Relaxed structures from a DFT study of an O vacancy near the interface of amorphous HfO2 on amorphous In3GaZn2O8

They can include metastable forms and reference structures, such as a clean host or a free molecule. Learned potentials proposed many of the starting structures, and made any amorphous part.

A periodic cell (Ga10Hf40In30O159Zn20, charge +1, net moment 1 μB), relaxed in r2SCAN:
259
Lattice="11 0 0 0 11 0 0 0 26.6804" pbc="T T T"
O 4.338 5.698 0.335
In 1.731 9.234 0.3
O 5.07 10.969 0.526
O 3.484 8.225 0.73
Ga 0.836 4.057 0.75
O 10.5 5.357 0.899
In 9.623 1.806 0.96
Zn 5.048 1.846 1.083
O 0.42 7.74 1.13
O 6.979 5.267 1.43
Zn 6.907 7.366 1.433
O 7.429 9.618 1.477
O 8.859 7.31 1.573
In 9.627 9.358 1.812
O 0.549 2.593 1.9
O 0.71 10.168 1.933
O 1.928 5.003 2.025
In 4.847 9.478 1.987
In 1.835 0.933 2.091
In 3.656 6.459 2.121
Zn 7.226 0.372 2.294
In 8.868 5.242 2.324
O 3.542 2.146 2.401
Ga 0.737 6.429 2.425
O 9.236 0.375 2.485
O 6.379 2.222 2.532
Zn 5.92 4.085 2.49
O 9.105 3.175 2.744
O 5.385 7.574 2.76
O 3.134 10.384 2.976
O 2.127 7.296 3.32
Zn 3.01 3.754 3.35
O 4.575 4.985 3.494
O 5.805 10.66 3.553
O 10.512 5.855 3.672
Zn 4.31 0.873 3.779
In 1.566 9.206 3.776
O 10.283 9.053 3.904
Zn 7.743 2.387 3.958
In 10.947 3.416 3.954
O 0.7 1.283 4.204
O 7.877 5.619 4.214
In 9.974 0.107 4.522
In 5.76 6.569 4.662
In 9.24 7.353 4.686
O 1.831 3.802 4.888
O 7.275 8.064 4.937
O 8.029 0.666 4.96
O 3.537 1.405 5.411
In 6.657 9.928 5.353
O 7.029 3.075 5.648
O 9.761 3.654 5.64
Ga 8.053 4.639 5.822
O 3.865 6.884 5.761
O 1.876 9.162 5.841
In 1.564 1.463 6.156
In 2.592 5.253 6.214
O 6.28 5.456 6.338
O 4.745 9.718 6.381
O 10.754 0.133 6.509
O 9.872 8.025 6.552
Ga 3.404 8.435 6.61
Ga 4.241 0.451 6.818
Zn 5.454 3.575 6.813
In 7.626 1.45 6.953
Zn 0.308 9.244 6.964
O 7.466 10.379 7.237
O 5.554 1.576 7.406
O 8.776 5.388 7.399
O 0.965 5.603 7.415
O 3.767 4.16 7.489
In 10.516 4.052 7.646
O 2.713 0.463 7.826
O 0.836 2.381 7.935
Ga 9.093 7.133 7.908
O 9.055 2.36 8.107
Zn 6.429 6.052 8.122
O 2.957 8.131 8.441
In 10.351 0.644 8.529
O 6.336 4.089 8.776
O 7.499 7.598 8.754
O 0.521 9.793 8.884
Zn 1.333 6.717 8.951
In 7.003 9.701 9.106
Zn 2.13 2.105 9.345
O 10.337 7.066 9.268
Zn 5.367 1.321 9.383
In 2.629 10.033 9.4
In 4.338 4.474 9.508
O 4.888 10.397 9.625
O 7.228 1.24 9.725
O 5.302 6.43 9.742
O 9.057 10.057 9.725
In 7.985 3.376 9.769
O 10.004 4.309 9.791
O 3.985 2.484 9.915
O 2.651 5.661 10.123
Ga 10.501 8.816 10.258
O 10.43 1.25 10.505
In 3.68 7.437 10.524
O 2.301 0.569 10.739
O 1.229 7.879 10.745
Ga 9.759 5.969 10.787
In 6.948 7.094 11.02
In 8.514 0.58 11.189
O 1.642 3.06 11.218
O 7.972 5.291 11.192
O 6.586 9.144 11.183
O 9.114 7.71 11.338
In 10.602 3.106 11.527
O 3.419 9.159 11.609
Ga 5.05 10.139 11.588
Zn 0.741 0.412 11.8
O 8.523 2.704 11.812
In 3.536 1.984 11.953
In 2.04 4.951 12.017
O 4.01 4.113 12.116
O 10.818 9.729 12.084
O 10.86 5.309 12.177
O 5.368 0.904 12.27
O 5.294 6.814 12.483
In 1.383 8.399 12.77
Zn 8.082 4.267 12.914
O 8.094 10.805 13.044
In 9.098 8.845 13.093
O 10.867 1.535 13.172
Ga 5.01 5.148 13.206
O 2.336 6.584 13.401
O 2.543 1.038 13.615
O 5.104 9.853 13.662
O 6.415 4.144 13.792
O 1.276 4.07 13.949
O 10.665 7.619 13.911
Zn 5.802 8.043 13.932
O 7.675 7.749 14.064
Hf 6.273 0.418 14.209
Zn 9.416 1.123 14.317
O 9.308 4.553 14.398
Hf 0.02 5.728 14.368
Zn 3.312 10.39 14.389
Hf 1.229 2.273 14.619
O 2.109 8.839 14.822
O 4.316 5.286 14.97
O 5.196 1.944 15.089
Hf 3.141 6.923 15.298
O 8.021 0.468 15.386
Zn 8.26 6.732 15.538
O 10.468 2.272 15.652
O 4.868 7.968 15.659
Hf 5.835 3.908 15.761
O 1.502 5.956 15.926
O 5.738 10.721 16.132
O 2.444 2.458 16.215
O 9.991 5.958 16.249
O 7.529 2.826 16.346
O 2.922 10.85 16.298
Hf 9.313 3.845 16.41
O 6.941 5.475 16.374
Hf 4.338 1.213 16.853
Hf 1.59 9.434 16.942
O 7.676 7.953 17.032
Hf 5.827 8.909 17.179
Hf 7.839 0.927 17.327
O 4.664 3.382 17.333
O 2.675 7.88 17.404
O 10.873 8.242 17.409
O 0.15 4.072 17.571
O 9.57 10.674 17.608
Hf 0.556 6.286 17.713
Hf 2.06 3.292 17.951
O 8.671 4.636 18.173
O 5.978 1.269 18.285
O 9.257 2.059 18.256
Hf 7.12 6.014 18.348
Hf 9.062 8.818 18.331
O 5.386 7.39 18.457
O 4.524 9.894 18.51
O 7.276 10.051 18.479
O 1.351 10.566 18.567
O 3.386 1.848 18.682
O 2.165 5.171 18.713
O 0.913 2.078 19.097
Hf 10.515 0.532 19.256
O 6.019 4.79 19.311
Hf 5.278 2.982 19.456
Hf 10.052 3.643 19.458
O 10.681 5.826 19.537
O 8.4 7.185 19.477
Hf 3.71 8.124 19.476
O 1.546 7.703 19.796
O 10.036 9.485 19.987
Hf 5.936 10.695 20.028
Hf 2.538 0.645 20.131
O 6.866 2.408 20.497
O 4.554 1.01 20.731
O 9.847 1.912 20.708
O 8.707 4.482 20.708
Hf 1.553 5.76 20.675
O 3.674 6.497 20.654
O 2.766 9.695 20.789
O 5.118 9.017 20.916
O 0.661 0.162 21.031
O 0.514 3.951 21.024
O 4.324 3.662 21.143
Hf 9.302 6.322 21.177
Hf 0.734 9.054 21.22
O 7.37 10.626 21.361
O 2.321 1.908 21.728
O 0.118 6.949 21.888
Hf 7.514 3.452 22.012
Hf 0.332 2.112 22.116
O 8.036 7.589 22.091
Hf 4.425 5.463 22.258
O 6.435 5.169 22.391
O 2.279 5.618 22.55
Hf 3.929 9.12 22.639
Hf 4.174 2.125 22.675
Hf 8.228 9.504 22.671
O 1.986 8.538 22.841
O 10.242 9.364 22.798
O 4.211 0.019 23.129
O 8.874 5.332 23.072
O 6.213 2.325 23.244
O 8.932 2.58 23.27
O 4.832 7.339 23.271
O 4.048 4.015 23.632
O 0.62 0.646 23.739
O 0.466 3.228 23.819
Hf 7.268 6.564 23.821
Hf 1.364 6.845 23.857
O 8.637 10.895 24.245
O 7.288 8.626 24.261
O 3.234 1.817 24.577
Hf 9.749 4.172 24.552
Hf 7.542 1.667 24.689
Hf 10.523 10.214 24.71
O 6.146 0.161 24.93
O 10.942 5.878 24.908
O 3.778 9.168 24.858
O 5.762 5.755 25.003
O 2.82 6.269 25.052
Hf 4.135 0.095 25.289
Hf 1.192 1.851 25.302
O 0.603 8.47 25.252
O 8.049 3.486 25.472
O 8.418 6.237 25.485
Hf 3.869 4.268 25.61
Hf 4.498 7.345 25.618
Hf 7.293 9.859 26.089
O 10.849 0.524 26.215
O 10.603 3.082 26.186
O 9.299 9.118 26.214
O 5.307 3.098 26.34
O 2.17 3.488 26.291
Zn 6.763 4.639 26.313
Hf 10.04 7.085 26.362
O 2.387 0.278 26.505
O 6.066 8.246 26.547
O 7.94 0.933 26.637

A periodic cell (Ga10Hf40In30O159Zn20, charge +2), relaxed in r2SCAN:
259
Lattice="11 0 0 0 11 0 0 0 26.6804" pbc="T T T"
O 4.362 5.752 0.334
In 1.722 9.251 0.263
O 5.068 0.017 0.524
Ga 0.843 4.08 0.737
O 3.479 8.275 0.729
In 9.639 1.827 0.941
O 10.508 5.388 0.902
Zn 5.055 1.877 1.099
O 0.412 7.783 1.133
O 7.009 5.308 1.418
Zn 6.91 7.393 1.415
O 7.41 9.664 1.484
O 8.858 7.348 1.603
In 9.616 9.394 1.783
O 0.599 2.607 1.914
O 0.702 10.215 1.904
In 1.896 0.949 1.98
O 1.947 5.065 1.959
In 4.857 9.526 1.971
In 3.645 6.525 2.099
Zn 7.211 0.422 2.285
In 8.886 5.253 2.323
Zn 5.902 4.134 2.428
Ga 0.731 6.45 2.41
O 9.236 0.407 2.464
O 3.578 2.148 2.461
O 6.439 2.292 2.474
O 5.38 7.624 2.745
O 9.16 3.195 2.751
O 3.121 10.412 2.967
Zn 3.019 3.813 3.265
O 2.107 7.33 3.328
O 4.588 5.04 3.46
O 5.762 10.727 3.56
O 10.503 5.91 3.659
In 1.524 9.246 3.703
Zn 4.207 0.855 3.901
Zn 7.74 2.468 3.921
O 10.265 9.095 3.896
In 10.998 3.371 3.97
O 7.889 5.63 4.223
O 0.699 1.269 4.289
In 9.94 0.138 4.487
In 5.747 6.613 4.621
In 9.213 7.381 4.607
O 1.838 3.985 4.749
O 7.99 0.703 4.883
O 7.27 8.114 4.869
In 6.61 9.951 5.325
O 3.521 1.299 5.599
O 7.002 3.126 5.629
O 9.759 3.661 5.618
O 3.82 6.983 5.693
Ga 8.052 4.666 5.836
O 1.811 9.403 5.786
In 2.569 5.333 6.138
In 1.546 0.989 6.24
O 6.303 5.562 6.312
O 4.762 9.717 6.443
O 10.584 0.025 6.524
O 9.876 7.829 6.53
Ga 3.318 8.532 6.548
In 7.632 1.454 6.838
Zn 5.434 3.619 6.811
Zn 0.207 9.156 6.941
Ga 4.308 0.424 7.052
O 7.465 10.392 7.202
O 3.752 4.27 7.427
O 0.973 5.534 7.43
O 5.618 1.629 7.479
O 8.763 5.183 7.536
In 10.63 3.923 7.57
O 0.823 2.18 7.925
Ga 9.115 6.96 7.913
O 2.733 0.25 7.985
O 9.032 2.307 8.057
Zn 6.157 6.187 8.075
O 2.761 8.114 8.268
In 10.253 0.61 8.583
O 6.193 4.215 8.685
O 7.513 7.5 8.71
Zn 1.413 6.729 8.926
O 0.352 9.758 8.855
In 6.989 9.566 9.041
Zn 2.153 1.865 9.31
O 10.377 7.048 9.277
In 8.014 3.703 9.434
Zn 5.573 1.497 9.492
In 4.21 4.486 9.484
In 2.457 9.765 9.572
O 5.192 10.577 9.588
O 10.066 4.283 9.766
O 5.196 6.473 9.783
O 8.902 10.178 9.752
O 3.945 2.46 9.853
O 7.269 1.935 10.202
O 2.578 5.675 10.207
Ga 10.377 8.829 10.237
O 10.389 1.243 10.594
O 1.31 8.055 10.724
O 2.229 0.466 10.774
Ga 9.793 5.96 10.788
In 6.937 6.971 10.996
In 3.703 7.237 11.069
O 6.584 8.993 11.141
O 8.014 5.151 11.168
In 8.448 0.701 11.291
O 1.622 2.969 11.276
O 9.05 7.646 11.29
O 3.562 9.218 11.445
In 10.6 3.129 11.475
Ga 5.18 10.154 11.514
Zn 0.693 0.375 11.892
In 3.567 1.939 11.897
O 4.021 4.104 12.048
O 10.662 9.668 11.977
In 2.018 4.849 12.089
O 5.421 0.904 12.236
O 10.858 5.32 12.168
O 5.329 6.737 12.512
O 8.969 2.458 12.613
In 1.227 8.399 12.796
Zn 8.061 4.149 12.94
O 7.917 10.682 12.987
In 8.992 8.837 13.051
Ga 4.995 5.062 13.23
O 2.542 6.68 13.185
O 5.099 9.839 13.622
O 0.159 0.802 13.672
O 2.771 1.173 13.656
O 6.391 4.071 13.802
O 1.179 4.038 13.919
O 10.602 7.577 13.877
Zn 5.812 8.064 13.933
O 7.649 7.67 14.023
Hf 6.272 0.413 14.2
Zn 9.408 1.343 14.264
Zn 3.311 10.411 14.324
Hf 10.924 5.692 14.397
O 9.14 4.739 14.463
Hf 1.273 2.207 14.642
O 2.104 8.839 14.724
O 4.271 5.264 14.952
O 5.204 1.94 15.142
Hf 3.146 6.957 15.236
O 8.024 0.557 15.328
Zn 8.223 6.67 15.517
O 10.455 2.482 15.581
O 4.863 7.955 15.649
Hf 5.806 3.889 15.796
O 1.48 6.007 15.828
O 5.757 10.699 16.117
O 2.927 10.821 16.249
O 2.426 2.415 16.254
O 10 5.975 16.309
O 7.502 2.859 16.392
O 6.897 5.473 16.405
Hf 9.273 3.897 16.455
Hf 4.328 1.181 16.861
Hf 1.561 9.46 16.909
O 7.674 7.95 17.006
Hf 5.835 8.911 17.171
Hf 7.844 0.938 17.283
O 2.634 7.882 17.345
O 4.617 3.4 17.355
O 10.87 8.261 17.389
O 0.169 4.104 17.599
O 9.563 10.686 17.589
Hf 0.602 6.316 17.7
Hf 2.075 3.305 17.968
O 9.282 2.08 18.216
O 8.653 4.654 18.229
O 5.982 1.274 18.273
Hf 9.06 8.82 18.306
Hf 7.096 6.029 18.364
O 5.37 7.401 18.453
O 4.513 9.915 18.485
O 7.271 10.048 18.46
O 1.352 10.576 18.541
O 3.392 1.841 18.688
O 2.194 5.202 18.705
O 0.928 2.083 19.105
Hf 10.512 0.546 19.234
O 6.008 4.799 19.334
Hf 5.274 2.984 19.453
Hf 10.063 3.663 19.455
O 10.694 5.865 19.526
O 8.387 7.208 19.474
Hf 3.705 8.147 19.465
O 1.553 7.724 19.772
O 10.041 9.495 19.965
Hf 5.942 10.713 20.007
Hf 2.537 0.657 20.128
O 6.872 2.418 20.486
O 4.562 1.027 20.729
O 9.848 1.927 20.69
O 8.743 4.5 20.744
Hf 1.56 5.782 20.665
O 3.673 6.53 20.664
O 2.762 9.709 20.782
O 5.112 9.037 20.897
O 0.656 0.176 21.017
O 0.535 3.967 21.008
O 4.326 3.676 21.147
Hf 9.308 6.355 21.161
Hf 0.73 9.071 21.204
O 7.37 10.646 21.345
O 2.324 1.918 21.727
O 0.125 6.973 21.88
Hf 7.505 3.47 21.994
Hf 0.334 2.128 22.093
O 8.032 7.616 22.083
Hf 4.429 5.479 22.254
O 6.44 5.195 22.386
O 2.28 5.633 22.549
Hf 3.927 9.14 22.622
Hf 4.177 2.142 22.668
Hf 8.223 9.528 22.658
O 1.983 8.559 22.835
O 10.237 9.388 22.786
O 4.227 0.034 23.123
O 8.886 5.384 23.089
O 6.214 2.348 23.246
O 8.928 2.611 23.259
O 4.828 7.368 23.274
O 4.053 4.035 23.639
O 0.622 0.665 23.722
O 0.462 3.247 23.809
Hf 7.275 6.594 23.811
Hf 1.367 6.864 23.844
O 8.637 10.922 24.236
O 7.29 8.655 24.26
Hf 9.749 4.199 24.535
O 3.229 1.824 24.564
Hf 7.551 1.696 24.677
Hf 10.521 10.243 24.688
O 6.15 0.191 24.93
O 10.946 5.902 24.913
O 3.759 9.198 24.858
O 5.766 5.786 24.993
O 2.82 6.3 25.059
O 0.593 8.494 25.242
Hf 4.144 0.119 25.276
Hf 1.195 1.885 25.271
O 8.063 3.509 25.475
O 8.409 6.277 25.503
Hf 3.874 4.316 25.612
Hf 4.505 7.381 25.599
Hf 7.296 9.892 26.081
O 10.862 0.556 26.197
O 10.618 3.116 26.193
O 9.3 9.151 26.221
O 2.187 3.497 26.291
Zn 6.78 4.679 26.297
O 5.301 3.154 26.374
Hf 10.041 7.107 26.358
O 2.398 0.309 26.519
O 7.954 0.957 26.628
O 6.058 8.29 26.551

A periodic cell (Ga10Hf40In30O159Zn20), relaxed in r2SCAN:
259
Lattice="11 0 0 0 11 0 0 0 26.6804" pbc="T T T"
O 4.334 5.734 0.325
In 1.714 9.245 0.271
O 5.052 0.006 0.516
Ga 0.828 4.076 0.742
O 3.469 8.254 0.719
O 10.497 5.385 0.906
In 9.615 1.829 0.954
Zn 5.054 1.872 1.092
O 0.392 7.778 1.123
O 6.994 5.289 1.421
Zn 6.891 7.379 1.421
O 7.407 9.655 1.472
O 8.839 7.334 1.562
In 9.602 9.38 1.795
O 0.565 2.608 1.905
O 0.689 10.207 1.905
In 1.862 0.953 2.007
O 1.93 5.043 1.985
In 4.851 9.504 1.963
In 3.651 6.496 2.112
Zn 7.211 0.411 2.292
In 8.871 5.266 2.342
O 3.555 2.16 2.421
Ga 0.725 6.451 2.405
O 9.222 0.401 2.477
O 6.421 2.272 2.506
Zn 5.92 4.116 2.47
O 9.131 3.2 2.762
O 5.378 7.604 2.754
O 3.116 10.405 2.936
Zn 3.021 3.793 3.32
O 2.108 7.338 3.286
O 4.591 5.019 3.473
O 5.775 10.707 3.539
O 10.495 5.926 3.663
In 1.525 9.243 3.714
Zn 4.236 0.854 3.832
O 10.249 9.087 3.887
Zn 7.739 2.445 3.975
In 10.98 3.402 3.983
O 0.679 1.288 4.243
O 7.874 5.635 4.234
In 9.935 0.13 4.517
In 5.761 6.594 4.672
In 9.23 7.379 4.69
O 1.842 3.953 4.809
O 7.998 0.705 4.949
O 7.274 8.114 4.865
In 6.631 9.96 5.333
O 3.485 1.375 5.47
O 9.784 3.686 5.639
O 7.04 3.117 5.677
O 3.831 6.933 5.672
O 1.839 9.289 5.762
Ga 8.075 4.672 5.861
In 1.523 1.228 6.217
In 2.597 5.292 6.233
O 4.729 9.743 6.322
O 6.312 5.538 6.378
O 10.663 0.07 6.51
Ga 3.356 8.488 6.533
O 9.895 7.97 6.557
Ga 4.235 0.445 6.894
Zn 5.487 3.62 6.871
In 7.61 1.451 6.976
Zn 0.32 9.199 6.987
O 7.45 10.374 7.211
O 5.546 1.6 7.404
O 8.818 5.362 7.436
O 3.815 4.262 7.508
O 1.005 5.595 7.482
In 10.571 4.029 7.666
O 2.698 0.345 7.873
O 0.848 2.317 7.906
Ga 9.143 7.099 7.954
O 9.073 2.359 8.076
Zn 6.405 6.092 8.195
O 2.868 8.13 8.279
In 10.296 0.593 8.552
O 6.348 4.096 8.784
O 7.548 7.6 8.769
O 0.48 9.783 8.863
Zn 1.46 6.782 8.991
In 7.001 9.719 9.108
Zn 2.143 1.994 9.326
O 10.384 7.066 9.316
Zn 5.41 1.343 9.423
In 2.61 9.851 9.507
In 4.336 4.496 9.561
O 4.906 10.426 9.59
O 7.277 1.186 9.681
In 8.021 3.384 9.741
O 9.039 10.053 9.742
O 10.038 4.306 9.787
O 3.993 2.484 9.877
O 5.347 6.426 9.856
O 2.7 5.726 10.221
Ga 10.482 8.835 10.303
O 10.431 1.233 10.488
O 2.31 0.514 10.724
O 1.327 8.032 10.689
Ga 9.806 5.98 10.825
In 3.849 7.276 11.046
O 1.686 3.051 11.146
In 7.09 7.13 11.084
O 6.537 9.1 11.119
O 8.035 5.298 11.212
In 8.539 0.589 11.26
In 10.621 3.082 11.513
O 9.201 7.741 11.453
O 3.497 9.193 11.631
Ga 5.104 10.184 11.569
O 8.49 2.708 11.72
Zn 0.764 0.444 11.845
In 3.537 1.961 11.925
O 4.072 4.112 12.083
In 2.058 4.876 12.065
O 10.857 9.748 12.062
O 5.387 0.932 12.239
O 10.896 5.265 12.181
O 5.417 6.805 12.559
In 1.395 8.399 12.756
Zn 8.092 4.182 12.909
O 7.917 10.688 12.972
O 10.899 1.662 13.082
Ga 5.031 5.126 13.236
O 2.628 6.643 13.204
In 9.27 8.978 13.342
O 2.581 1.013 13.593
O 5.186 9.873 13.68
O 6.438 4.13 13.809
O 10.793 7.506 13.865
O 1.309 4.045 13.979
Zn 5.928 8.097 13.986
O 7.78 7.72 14.065
Hf 6.388 0.42 14.202
Zn 3.371 10.389 14.338
O 9.305 4.428 14.409
Hf 10.98 5.623 14.372
Hf 1.145 2.176 14.566
O 2.213 8.802 14.716
O 4.311 5.274 14.969
O 5.202 1.944 15.089
Zn 10.06 0.11 15.297
Hf 3.158 6.962 15.266
O 8.094 0.41 15.416
Zn 8.255 6.696 15.568
O 4.891 7.968 15.659
O 10.517 2.157 15.764
Hf 5.805 3.893 15.761
O 1.498 5.963 15.844
O 2.454 2.4 16.186
O 9.976 5.909 16.231
O 5.801 10.752 16.174
O 2.964 10.782 16.277
O 7.483 2.801 16.368
Hf 9.315 3.723 16.395
O 6.885 5.48 16.377
Hf 4.303 1.215 16.811
Hf 1.45 9.532 16.782
O 7.643 7.94 17.047
Hf 5.807 8.917 17.192
Hf 7.751 0.9 17.303
O 4.627 3.401 17.343
O 2.532 7.891 17.317
O 10.795 8.219 17.427
O 0.142 4.079 17.558
O 9.499 10.669 17.614
Hf 0.577 6.317 17.651
Hf 2.04 3.284 17.884
O 8.643 4.615 18.144
O 9.231 2.058 18.232
O 5.911 1.266 18.3
Hf 7.091 5.986 18.336
Hf 9.03 8.791 18.341
O 5.318 7.379 18.438
O 4.486 9.889 18.515
O 7.231 10.032 18.515
O 1.283 10.593 18.485
O 3.348 1.853 18.663
O 2.158 5.169 18.691
O 0.886 2.096 19.092
Hf 10.476 0.549 19.223
O 5.993 4.783 19.332
Hf 5.226 2.979 19.434
Hf 10.033 3.656 19.42
Hf 3.638 8.138 19.409
O 10.668 5.837 19.506
O 8.357 7.168 19.481
O 1.507 7.709 19.779
O 9.993 9.489 19.996
Hf 5.893 10.704 20.024
Hf 2.489 0.66 20.092
O 6.816 2.398 20.494
Hf 1.53 5.762 20.633
O 3.637 6.529 20.642
O 4.502 1.026 20.723
O 9.81 1.927 20.691
O 8.686 4.486 20.695
O 2.717 9.709 20.755
O 5.073 9.026 20.905
O 0.623 0.175 21.002
O 0.475 3.967 21.025
O 4.282 3.674 21.135
Hf 9.289 6.323 21.147
Hf 0.7 9.062 21.194
O 7.312 10.638 21.385
O 2.284 1.915 21.713
O 0.094 6.96 21.878
Hf 7.48 3.455 21.978
Hf 0.298 2.131 22.081
O 8.025 7.597 22.083
Hf 4.396 5.476 22.223
O 6.409 5.18 22.38
O 2.253 5.623 22.53
Hf 4.138 2.137 22.65
Hf 3.899 9.131 22.602
Hf 8.203 9.511 22.66
O 1.957 8.551 22.826
O 10.219 9.381 22.795
O 4.19 0.028 23.117
O 8.857 5.347 23.064
O 6.182 2.341 23.241
O 8.897 2.594 23.258
O 4.797 7.356 23.266
O 4.027 4.036 23.625
O 0.597 0.66 23.723
O 0.429 3.238 23.809
Hf 7.254 6.572 23.798
Hf 1.344 6.852 23.824
O 8.611 10.906 24.243
O 7.268 8.634 24.258
Hf 9.72 4.194 24.536
O 3.203 1.825 24.558
Hf 7.521 1.688 24.669
Hf 10.503 10.234 24.691
O 6.127 0.177 24.922
O 10.927 5.893 24.901
O 3.744 9.191 24.855
O 5.751 5.78 24.995
O 2.8 6.291 25.044
O 0.579 8.488 25.24
Hf 4.118 0.114 25.269
Hf 1.165 1.88 25.271
O 8.032 3.5 25.468
O 8.404 6.249 25.476
Hf 3.853 4.302 25.597
Hf 4.482 7.371 25.593
Hf 7.278 9.883 26.077
O 10.833 0.554 26.199
O 10.588 3.114 26.192
O 9.281 9.14 26.212
O 5.284 3.133 26.35
O 2.159 3.502 26.278
Zn 6.751 4.665 26.303
Hf 10.024 7.103 26.351
O 2.374 0.302 26.509
O 7.929 0.956 26.628
O 6.04 8.28 26.551
